Relaxed structures from a DFT study of Rh on Ru's site at the I1 stacking fault on (0001) in Ru (P63/mmc)

They can include metastable forms and reference structures, such as a clean host or a free molecule. Learned potentials proposed many of the starting structures, and made any amorphous part.

A guest at one site (RhRu131), relaxed in r2SCAN:
132
Lattice="8.1128 -4.6839 0 0 9.3679 0 -1.3521 0.7807 23.4827" pbc="T T T"
Ru 6.769 -3.908 2.107
Ru 2.712 -1.565 2.107
Ru 5.416 -1.566 2.108
Ru 1.36 0.776 2.11
Ru 4.064 0.776 2.107
Ru 6.768 0.776 2.108
Ru 0.008 3.118 2.107
Ru 2.712 3.118 2.106
Ru 5.416 3.118 2.108
Ru 1.36 5.46 2.108
Ru 4.064 5.46 2.108
Ru 0.008 7.803 2.106
Ru 4.063 -2.346 4.247
Ru 6.767 -2.346 4.248
Ru 2.711 -0.004 4.247
Ru 5.415 -0.004 4.247
Ru 1.359 2.339 4.246
Ru 4.063 2.338 4.249
Ru 6.767 2.338 4.247
Ru 0.007 4.68 4.246
Ru 2.711 4.68 4.247
Ru 5.415 4.68 4.246
Ru 1.359 7.022 4.249
Ru 0.006 9.363 4.246
Ru 2.712 -1.564 6.378
Ru 5.415 -1.565 6.38
Ru 1.359 0.777 6.376
Ru 4.063 0.776 6.378
Ru 6.767 0.777 6.379
Ru 0.008 3.119 6.378
Ru 2.71 3.119 6.378
Ru 5.415 3.118 6.381
Ru 1.359 5.461 6.381
Ru 4.063 5.461 6.379
Ru 6.768 5.459 6.378
Ru 0.005 7.804 6.378
Ru 4.062 -2.346 8.485
Ru 6.767 -2.346 8.487
Ru 0.004 -0.003 8.479
Ru 2.71 -0.003 8.479
Ru 5.414 -0.003 8.485
Ru 1.357 2.34 8.479
Ru 4.06 2.338 8.488
Ru 6.765 2.338 8.485
Ru 0.004 4.682 8.484
Ru 2.71 4.682 8.485
Ru 5.413 4.681 8.484
Ru 1.357 7.025 8.488
Ru 5.409 -1.561 10.656
Rh 1.352 0.781 10.656
Ru 4.073 0.781 10.657
Ru 6.76 0.78 10.656
Ru -0.008 3.137 10.656
Ru 2.713 3.137 10.656
Ru 5.409 3.123 10.656
Ru 1.352 5.465 10.656
Ru 4.057 5.466 10.656
Ru 6.744 5.465 10.656
Ru -0.008 7.792 10.656
Ru 2.712 7.792 10.657
Ru 5.403 -3.12 12.828
Ru 1.347 -0.779 12.833
Ru 4.05 -0.777 12.825
Ru 6.756 -0.777 12.828
Ru -0.006 1.565 12.834
Ru 2.7 1.565 12.833
Ru 5.405 1.564 12.829
Ru 1.347 3.904 12.825
Ru 4.052 3.907 12.828
Ru 6.757 3.907 12.825
Ru -0.006 6.247 12.828
Ru 2.7 6.247 12.829
Ru 6.754 -3.898 14.935
Ru 5.402 -1.557 14.933
Ru 1.345 0.785 14.936
Ru 4.049 0.786 14.935
Ru 6.754 0.785 14.934
Ru -0.007 3.126 14.935
Ru 2.699 3.126 14.935
Ru 5.402 3.127 14.932
Ru 1.345 5.468 14.932
Ru 4.05 5.468 14.934
Ru -0.005 7.81 14.935
Ru 2.696 7.81 14.935
Ru 5.402 -3.119 17.066
Ru 4.05 -0.777 17.065
Ru 6.754 -0.777 17.066
Ru -0.007 1.565 17.066
Ru 2.698 1.566 17.066
Ru 5.402 1.565 17.066
Ru 1.346 3.907 17.064
Ru 4.05 3.907 17.066
Ru 6.754 3.907 17.064
Ru -0.007 6.249 17.066
Ru 2.698 6.249 17.066
Ru 1.345 8.59 17.066
Ru 6.754 -3.899 19.206
Ru 2.696 -1.557 19.206
Ru 5.401 -1.557 19.205
Ru 1.345 0.785 19.203
Ru 4.048 0.785 19.206
Ru 6.753 0.785 19.205
Ru -0.007 3.127 19.206
Ru 2.697 3.127 19.207
Ru 5.401 3.127 19.205
Ru 1.344 5.469 19.205
Ru 4.049 5.469 19.205
Ru -0.007 7.811 19.207
Ru 5.406 -3.121 21.334
Ru 1.35 -0.78 21.335
Ru 4.054 -0.779 21.334
Ru 6.758 -0.779 21.334
Ru -0.002 1.562 21.336
Ru 2.702 1.563 21.335
Ru 5.406 1.563 21.334
Ru 1.35 3.905 21.333
Ru 4.054 3.905 21.334
Ru 6.758 3.904 21.333
Ru -0.002 6.247 21.334
Ru 2.702 6.246 21.334
Ru 2.707 -1.563 23.462
Ru 5.411 -1.563 23.462
Ru -1.35 0.779 23.46
Ru 1.354 0.78 23.459
Ru 4.059 0.779 23.462
Ru 0.002 3.122 23.46
Ru 2.707 3.121 23.462
Ru 5.411 3.121 23.462
Ru -1.35 5.463 23.462
Ru 1.354 5.463 23.462
Ru 4.059 5.463 23.462
Ru 0.002 7.805 23.462

A guest at one site (RhRu131), relaxed in r2SCAN:
132
Lattice="8.1128 -4.6839 0 0 9.3679 0 -1.3521 0.7807 23.4827" pbc="T T T"
Ru 6.769 -3.908 2.11
Ru 2.712 -1.566 2.107
Ru 5.417 -1.566 2.108
Ru 1.36 0.776 2.107
Ru 4.064 0.776 2.11
Ru 6.769 0.776 2.108
Ru 0.008 3.118 2.107
Ru 2.712 3.118 2.107
Ru 5.416 3.118 2.107
Ru 1.36 5.46 2.11
Ru 4.064 5.46 2.108
Ru 0.008 7.802 2.108
Ru 4.063 -2.346 4.247
Ru 6.767 -2.344 4.247
Ru 0.008 -0.005 4.246
Ru 2.709 -0.005 4.247
Ru 5.415 -0.004 4.248
Ru 1.359 2.338 4.245
Ru 4.064 2.34 4.247
Ru 6.767 2.338 4.247
Ru 0.005 4.679 4.247
Ru 2.713 4.68 4.246
Ru 5.416 4.68 4.248
Ru 1.359 7.022 4.248
Ru 6.769 -3.906 6.379
Ru 2.712 -1.566 6.378
Ru 5.414 -1.565 6.379
Ru 1.359 0.774 6.366
Ru 4.061 0.778 6.38
Ru 6.767 0.778 6.379
Ru 0.005 3.12 6.366
Ru 2.713 3.12 6.366
Ru 5.417 3.118 6.378
Ru 1.359 5.459 6.379
Ru 4.064 5.462 6.379
Ru 0.006 7.801 6.379
Ru 4.061 -2.345 8.486
Ru 6.761 -2.342 8.485
Ru 2.709 -0.009 8.486
Ru 5.413 -0.003 8.485
Rh 1.357 2.339 8.495
Ru 4.066 2.342 8.486
Ru 6.765 2.339 8.486
Ru 0 4.684 8.485
Ru 2.714 4.684 8.485
Ru 5.414 4.681 8.486
Ru 1.357 7.023 8.486
Ru 0.004 9.359 8.485
Ru 6.762 -3.903 10.653
Ru 2.703 -1.56 10.659
Ru 5.411 -1.559 10.658
Ru 1.351 0.764 10.671
Ru 4.056 0.781 10.653
Ru 6.76 0.778 10.658
Ru -0.014 3.131 10.673
Ru 2.718 3.132 10.671
Ru 5.406 3.123 10.659
Ru 1.353 5.464 10.653
Ru 4.054 5.462 10.659
Ru 0.001 7.81 10.659
Ru 1.347 -0.777 12.824
Ru 4.053 -0.778 12.828
Ru 6.756 -0.778 12.823
Ru -0.005 1.564 12.827
Ru 2.7 1.564 12.827
Ru 5.404 1.563 12.828
Ru 1.347 3.907 12.827
Ru 4.051 3.906 12.824
Ru 6.755 3.906 12.828
Ru -0.004 6.249 12.828
Ru 2.699 6.249 12.828
Ru 5.403 6.247 12.828
Ru 6.754 -3.9 14.932
Ru 2.698 -1.557 14.935
Ru 5.403 -1.558 14.934
Ru 1.346 0.785 14.934
Ru 4.05 0.784 14.932
Ru 6.755 0.784 14.934
Ru -0.007 3.127 14.935
Ru 2.697 3.126 14.934
Ru 5.401 3.126 14.935
Ru 1.345 5.469 14.932
Ru 4.049 5.468 14.934
Ru -0.007 7.811 14.934
Ru 5.402 -3.119 17.068
Ru 1.345 -0.777 17.065
Ru 4.05 -0.776 17.066
Ru 6.755 -0.777 17.064
Ru -0.007 1.565 17.066
Ru 2.698 1.565 17.068
Ru 5.402 1.565 17.066
Ru 1.346 3.907 17.066
Ru 4.05 3.907 17.065
Ru 6.754 3.907 17.067
Ru -0.006 6.249 17.068
Ru 2.697 6.249 17.067
Ru 6.753 -3.899 19.204
Ru 2.697 -1.557 19.205
Ru 5.401 -1.557 19.205
Ru 1.344 0.785 19.206
Ru 4.049 0.785 19.204
Ru 6.753 0.785 19.205
Ru -0.008 3.127 19.208
Ru 2.696 3.127 19.206
Ru 5.401 3.127 19.205
Ru 1.344 5.469 19.204
Ru 4.049 5.469 19.205
Ru -0.008 7.811 19.205
Ru 5.406 -3.122 21.335
Ru 1.35 -0.779 21.333
Ru 4.054 -0.779 21.334
Ru 6.758 -0.779 21.332
Ru -0.002 1.562 21.333
Ru 2.703 1.562 21.335
Ru 5.406 1.563 21.334
Ru 1.35 3.905 21.333
Ru 4.054 3.904 21.333
Ru 6.758 3.905 21.334
Ru -0.002 6.247 21.335
Ru 2.702 6.247 21.334
Ru 2.706 -1.562 23.462
Ru 5.411 -1.562 23.46
Ru -1.35 0.779 23.46
Ru 1.354 0.78 23.461
Ru 4.058 0.779 23.462
Ru 0.002 3.121 23.463
Ru 2.706 3.122 23.461
Ru 5.411 3.121 23.462
Ru -1.35 5.463 23.46
Ru 1.355 5.463 23.46
Ru 4.059 5.463 23.462
Ru 0.002 7.805 23.462

A guest at one site (RhRu131), relaxed in r2SCAN:
132
Lattice="8.1128 -4.6839 0 0 9.3679 0 -1.3521 0.7807 23.4827" pbc="T T T"
Ru 2.714 -1.565 2.109
Ru 5.417 -1.566 2.108
Ru 1.36 0.776 2.106
Ru 4.065 0.775 2.109
Ru 6.768 0.776 2.107
Ru 0.009 3.119 2.109
Ru 2.711 3.119 2.108
Ru 5.415 3.117 2.109
Ru 1.36 5.461 2.109
Ru 4.064 5.46 2.107
Ru 6.768 5.459 2.109
Ru 0.006 7.803 2.108
Ru 4.064 -2.347 4.246
Ru 6.768 -2.346 4.249
Ru 2.714 -0.006 4.235
Ru 5.417 -0.004 4.246
Ru 1.359 2.342 4.235
Ru 4.062 2.338 4.249
Ru 6.766 2.336 4.246
Ru 0.006 4.682 4.246
Ru 2.712 4.682 4.246
Ru 5.413 4.68 4.246
Ru 1.359 7.023 4.249
Ru 0.004 9.363 4.235
Ru 2.717 -1.569 6.38
Ru 5.415 -1.565 6.38
Rh 1.359 0.777 6.374
Ru 4.069 0.774 6.38
Ru 6.767 0.777 6.379
Ru 0.006 3.125 6.38
Ru 2.712 3.126 6.38
Ru 5.416 3.119 6.38
Ru 1.359 5.46 6.38
Ru 4.063 5.461 6.379
Ru 6.761 5.458 6.38
Ru 0.001 7.798 6.38
Ru 4.063 -2.346 8.488
Ru 6.765 -2.345 8.484
Ru 0.005 -0.003 8.497
Ru 2.71 -0.003 8.498
Ru 5.415 -0.004 8.488
Ru 1.357 2.34 8.497
Ru 4.062 2.339 8.484
Ru 6.764 2.338 8.487
Ru 0.005 4.683 8.488
Ru 2.71 4.683 8.487
Ru 5.412 4.68 8.488
Ru 1.357 7.023 8.484
Ru 2.706 -1.558 10.653
Ru 5.408 -1.561 10.657
Ru 1.353 0.78 10.664
Ru 4.055 0.777 10.653
Ru 6.761 0.78 10.657
Ru 0.003 3.124 10.654
Ru 2.701 3.123 10.654
Ru 5.409 3.123 10.657
Ru 1.352 5.463 10.657
Ru 4.057 5.464 10.657
Ru 6.761 5.461 10.654
Ru -0.002 7.809 10.654
Ru 5.403 -3.119 12.828
Ru 4.051 -0.778 12.827
Ru 6.755 -0.778 12.828
Ru -0.007 1.565 12.828
Ru 2.701 1.566 12.828
Ru 5.404 1.565 12.828
Ru 1.347 3.906 12.827
Ru 4.052 3.906 12.828
Ru 6.756 3.906 12.827
Ru -0.005 6.248 12.828
Ru 2.699 6.248 12.828
Ru 1.347 8.588 12.828
Ru 6.754 -3.899 14.933
Ru 2.697 -1.557 14.933
Ru 5.402 -1.558 14.935
Ru 1.345 0.785 14.932
Ru 4.05 0.785 14.933
Ru 6.754 0.785 14.934
Ru -0.007 3.126 14.933
Ru 2.697 3.127 14.934
Ru 5.401 3.126 14.934
Ru 1.345 5.469 14.934
Ru 4.05 5.468 14.934
Ru -0.007 7.81 14.934
Ru 5.402 -3.119 17.065
Ru 1.345 -0.777 17.066
Ru 4.05 -0.777 17.066
Ru 6.754 -0.777 17.065
Ru -0.006 1.565 17.068
Ru 2.697 1.565 17.066
Ru 5.402 1.565 17.065
Ru 1.345 3.907 17.066
Ru 4.05 3.907 17.066
Ru 6.754 3.907 17.066
Ru -0.007 6.249 17.066
Ru 2.698 6.249 17.065
Ru 6.753 -3.899 19.204
Ru 2.696 -1.557 19.205
Ru 5.401 -1.557 19.206
Ru 1.344 0.785 19.205
Ru 4.048 0.785 19.205
Ru 6.753 0.785 19.205
Ru -0.008 3.127 19.204
Ru 2.697 3.127 19.206
Ru 5.401 3.127 19.206
Ru 1.344 5.469 19.206
Ru 4.049 5.469 19.205
Ru -0.008 7.811 19.206
Ru 5.406 -3.122 21.333
Ru 1.35 -0.779 21.333
Ru 4.054 -0.78 21.334
Ru 6.759 -0.779 21.333
Ru -0.003 1.563 21.334
Ru 2.702 1.562 21.333
Ru 5.406 1.563 21.334
Ru 1.35 3.905 21.333
Ru 4.054 3.905 21.334
Ru 6.758 3.905 21.333
Ru -0.002 6.247 21.334
Ru 2.702 6.247 21.334
Ru 2.706 -1.562 23.461
Ru 5.411 -1.563 23.462
Ru -1.35 0.779 23.461
Ru 1.355 0.779 23.461
Ru 4.058 0.779 23.461
Ru 0.002 3.122 23.461
Ru 2.706 3.121 23.462
Ru 5.411 3.121 23.462
Ru -1.35 5.463 23.462
Ru 1.354 5.463 23.462
Ru 4.059 5.463 23.462
Ru 0.002 7.806 23.462

A guest at one site (RhRu131), relaxed in r2SCAN:
132
Lattice="8.1128 -4.6839 0 0 9.3679 0 -1.3521 0.7807 23.4827" pbc="T T T"
Ru 2.717 -1.569 2.108
Ru 5.416 -1.566 2.108
Rh 1.36 0.776 2.11
Ru 4.07 0.773 2.108
Ru 6.769 0.776 2.108
Ru 0.007 3.124 2.108
Ru 2.713 3.125 2.108
Ru 5.416 3.118 2.108
Ru 1.36 5.46 2.108
Ru 4.064 5.46 2.108
Ru 6.763 5.457 2.108
Ru 0.002 7.798 2.108
Ru 4.064 -2.347 4.248
Ru 6.769 -2.347 4.246
Ru 5.417 -0.004 4.248
Ru 4.062 2.338 4.246
Ru 6.767 2.337 4.248
Ru 0.006 4.681 4.248
Ru 2.712 4.681 4.248
Ru 5.414 4.68 4.248
Ru 1.359 7.023 4.246
Ru 2.714 -0.006 4.26
Ru 1.359 2.342 4.26
Ru 0.004 9.362 4.26
Ru 2.712 -1.565 6.38
Ru 5.416 -1.566 6.379
Ru 1.358 0.777 6.382
Ru 4.064 0.776 6.38
Ru 6.767 0.777 6.38
Ru 0.007 3.12 6.38
Ru 2.711 3.12 6.38
Ru 5.415 3.118 6.379
Ru 1.359 5.462 6.379
Ru 4.063 5.461 6.38
Ru 6.767 5.46 6.38
Ru 0.006 7.803 6.38
Ru 4.061 -2.345 8.486
Ru 6.766 -2.345 8.485
Ru 0.005 -0.003 8.487
Ru 2.709 -0.003 8.487
Ru 5.413 -0.003 8.486
Ru 1.357 2.34 8.487
Ru 4.062 2.339 8.485
Ru 6.766 2.339 8.486
Ru 0.005 4.681 8.486
Ru 2.709 4.681 8.486
Ru 5.413 4.681 8.486
Ru 1.357 7.023 8.485
Ru 2.704 -1.56 10.657
Ru 5.41 -1.562 10.657
Ru 1.352 0.781 10.655
Ru 4.056 0.78 10.657
Ru 6.761 0.781 10.656
Ru 0 3.123 10.657
Ru 2.704 3.122 10.659
Ru 5.408 3.123 10.657
Ru 1.352 5.465 10.657
Ru 4.056 5.465 10.656
Ru 6.76 5.464 10.657
Ru 0 7.807 10.659
Ru 5.403 -3.12 12.827
Ru 1.347 -0.778 12.827
Ru 4.052 -0.778 12.826
Ru 6.756 -0.778 12.827
Ru -0.005 1.564 12.829
Ru 2.699 1.565 12.827
Ru 5.404 1.564 12.827
Ru 1.347 3.906 12.826
Ru 4.051 3.906 12.827
Ru 6.756 3.906 12.826
Ru -0.005 6.248 12.827
Ru 2.7 6.248 12.827
Ru 6.754 -3.9 14.932
Ru 2.697 -1.558 14.933
Ru 5.402 -1.557 14.934
Ru 1.345 0.785 14.932
Ru 4.05 0.785 14.933
Ru 6.754 0.785 14.933
Ru -0.007 3.127 14.932
Ru 2.698 3.127 14.934
Ru 5.402 3.126 14.933
Ru 1.346 5.469 14.933
Ru 4.05 5.468 14.933
Ru -0.007 7.81 14.934
Ru 5.402 -3.119 17.064
Ru 1.346 -0.776 17.065
Ru 4.05 -0.777 17.065
Ru 6.755 -0.777 17.064
Ru -0.007 1.565 17.067
Ru 2.697 1.565 17.065
Ru 5.402 1.565 17.066
Ru 1.345 3.907 17.064
Ru 4.049 3.907 17.066
Ru 6.754 3.907 17.064
Ru -0.007 6.249 17.066
Ru 2.697 6.249 17.066
Ru 6.753 -3.899 19.204
Ru 2.697 -1.557 19.205
Ru 5.401 -1.557 19.206
Ru 1.344 0.785 19.204
Ru 4.049 0.785 19.205
Ru 6.753 0.785 19.205
Ru -0.008 3.127 19.204
Ru 2.696 3.127 19.206
Ru 5.401 3.127 19.205
Ru 1.344 5.469 19.205
Ru 4.049 5.469 19.205
Ru -0.008 7.811 19.206
Ru 1.351 -0.779 21.334
Ru 4.055 -0.78 21.335
Ru 6.759 -0.778 21.334
Ru -0.002 1.563 21.331
Ru 2.703 1.561 21.334
Ru 5.406 1.563 21.334
Ru 1.349 3.906 21.333
Ru 4.053 3.904 21.335
Ru 6.757 3.905 21.333
Ru -0.002 6.248 21.335
Ru 2.702 6.247 21.334
Ru 5.406 6.245 21.334
Ru 1.357 0.778 23.449
Ru 0.002 3.124 23.449
Ru 6.76 5.462 23.449
Ru 2.707 -1.564 23.461
Ru 5.412 -1.563 23.462
Ru 4.06 0.779 23.461
Ru 2.705 3.121 23.463
Ru 5.41 3.12 23.461
Ru -1.351 5.465 23.46
Ru 1.355 5.465 23.461
Ru 4.057 5.463 23.46
Ru 0.002 7.807 23.463

A guest at one site (RhRu131), relaxed in r2SCAN:
132
Lattice="8.1128 -4.6839 0 0 9.3679 0 -1.3521 0.7807 23.4827" pbc="T T T"
Ru 6.767 -3.907 2.119
Ru 2.712 -1.566 2.106
Ru 5.416 -1.565 2.109
Ru 1.363 0.777 2.12
Ru 4.067 0.776 2.109
Ru 6.768 0.774 2.109
Ru 0.008 3.117 2.106
Ru 2.714 3.119 2.109
Ru 5.418 3.118 2.106
Ru 1.361 5.458 2.109
Ru 4.063 5.46 2.109
Ru 0.009 7.799 2.12
Ru 4.063 -2.346 4.247
Ru 6.767 -2.347 4.247
Ru 2.712 -0.003 4.247
Ru 5.416 -0.004 4.248
Ru 1.361 2.338 4.247
Ru 4.064 2.338 4.246
Ru 6.769 2.336 4.247
Ru 0.007 4.679 4.246
Ru 2.712 4.68 4.248
Ru 5.416 4.681 4.247
Ru 1.359 7.02 4.247
Ru 0.007 -0.004 4.25
Ru 6.768 -3.907 6.38
Ru 2.712 -1.566 6.379
Ru 5.416 -1.566 6.38
Ru 1.36 0.777 6.381
Ru 4.064 0.776 6.38
Ru 6.768 0.776 6.38
Ru 0.007 3.119 6.379
Ru 2.712 3.118 6.38
Ru 5.416 3.118 6.379
Ru 1.36 5.461 6.38
Ru 4.064 5.46 6.38
Ru 0.007 7.802 6.381
Ru 4.062 -2.345 8.486
Ru 6.766 -2.346 8.487
Ru 0.006 -0.003 8.485
Ru 2.709 -0.003 8.487
Ru 5.414 -0.003 8.486
Ru 1.358 2.339 8.487
Ru 4.062 2.339 8.486
Ru 6.766 2.339 8.487
Ru 0.005 4.681 8.486
Ru 2.71 4.681 8.486
Ru 5.414 4.681 8.487
Ru 1.357 7.023 8.487
Ru 6.76 -3.903 10.66
Ru 2.705 -1.562 10.656
Ru 5.409 -1.562 10.656
Ru 1.352 0.781 10.657
Ru 4.056 0.781 10.656
Ru 6.761 0.782 10.656
Ru 0 3.122 10.656
Ru 2.704 3.122 10.656
Ru 5.409 3.122 10.656
Ru 1.352 5.465 10.656
Ru 4.057 5.465 10.656
Ru -0.001 7.806 10.657
Ru 5.403 -3.12 12.826
Ru 1.347 -0.778 12.827
Ru 4.051 -0.778 12.827
Ru 6.755 -0.777 12.827
Ru -0.005 1.565 12.826
Ru 2.699 1.564 12.827
Ru 5.403 1.564 12.827
Ru 1.347 3.907 12.827
Ru 4.051 3.906 12.827
Ru 6.755 3.906 12.826
Ru -0.005 6.248 12.827
Ru 2.699 6.248 12.827
Ru 6.753 -3.899 14.934
Ru 2.697 -1.557 14.933
Ru 5.401 -1.557 14.932
Ru 1.344 0.785 14.932
Ru 4.049 0.785 14.933
Ru 6.753 0.785 14.934
Ru -0.007 3.127 14.932
Ru 2.697 3.127 14.934
Ru 5.401 3.127 14.932
Ru 1.345 5.469 14.933
Ru 4.049 5.469 14.932
Ru -0.008 7.811 14.932
Ru 5.401 -3.118 17.065
Ru 1.345 -0.776 17.067
Ru 4.049 -0.777 17.066
Ru 6.753 -0.776 17.067
Ru -0.007 1.566 17.065
Ru 2.697 1.566 17.065
Ru 5.401 1.566 17.066
Ru 1.345 3.908 17.066
Ru 4.049 3.908 17.067
Ru 6.753 3.907 17.065
Ru -0.008 6.25 17.065
Ru 2.697 6.25 17.066
Ru 6.753 -3.899 19.202
Ru 2.695 -1.556 19.206
Ru 5.399 -1.557 19.205
Ru 1.344 0.787 19.206
Ru 4.048 0.785 19.205
Ru 6.752 0.785 19.206
Ru -0.007 3.127 19.205
Ru 2.697 3.128 19.206
Ru 5.401 3.127 19.205
Ru 1.344 5.47 19.205
Ru 4.048 5.47 19.205
Ru -0.009 7.811 19.206
Ru 5.403 -3.12 21.321
Ru 1.348 -0.778 21.336
Ru 4.052 -0.778 21.333
Ru 6.758 -0.78 21.335
Ru 0 1.564 21.322
Ru 2.703 1.563 21.333
Ru 5.405 1.561 21.333
Ru 1.351 3.906 21.333
Ru 4.055 3.905 21.335
Ru 6.758 3.902 21.322
Ru -0.002 6.245 21.333
Ru 2.7 6.247 21.333
Ru 2.707 -1.563 23.462
Ru 5.406 -1.559 23.461
Rh -1.349 0.779 23.461
Ru 1.361 0.782 23.462
Ru 4.059 0.779 23.462
Ru 0.008 3.125 23.462
Ru 2.707 3.121 23.462
Ru 5.41 3.114 23.462
Ru -1.35 5.463 23.462
Ru 1.355 5.463 23.462
Ru 4.053 5.466 23.461
Ru 0.003 7.798 23.462
